Relaxed point defects in Pt2InSb (P-6m2)

Each is one defect in a periodic cell, named by the atoms that it adds and removes. Nearby atoms may have rearranged, and its site needn't be the most stable one. Unless it was free, the lattice is the bulk crystal's, which may come from another functional.

One interstitial H atom (HIn8Pt16Sb8), relaxed in r2SCAN with the lattice free:
33
Lattice="4.1814 7.189 0 4.1815 -7.1889 0 0 0 -10.9514" pbc="T T T"
In 4.024 -4.841 -10.935
In 2.092 -1.16 -10.935
In 6.273 -1.23 -10.935
In 4.341 2.348 -10.935
H 2.092 2.538 -10.935
Pt 4.198 -0.016 -9.559
Pt 8.348 -0.016 -9.559
Pt 2.092 -3.542 -9.543
Pt 2.092 3.536 -9.533
Sb 4.185 -2.403 -8.182
Sb 2.092 1.143 -8.163
Sb 6.273 1.185 -8.171
Sb 4.18 4.785 -8.182
Pt 4.186 -0.016 -6.83
Pt 2.092 3.582 -6.837
Pt 6.273 3.581 -6.828
Pt 4.179 7.173 -6.83
In 4.187 -4.796 -5.46
In 2.092 -1.205 -5.46
In 6.273 -1.209 -5.46
In 4.178 2.393 -5.46
Pt 4.186 -0.016 -4.089
Pt 2.092 3.582 -4.082
Pt 6.273 3.581 -4.091
Pt 4.179 7.173 -4.089
Sb 2.092 1.143 -2.756
Sb 4.185 -2.403 -2.737
Sb 6.273 1.185 -2.748
Sb 4.18 4.785 -2.737
Pt 2.092 -3.542 -1.376
Pt 4.198 -0.016 -1.36
Pt 8.348 -0.016 -1.36
Pt 2.092 3.536 -1.386
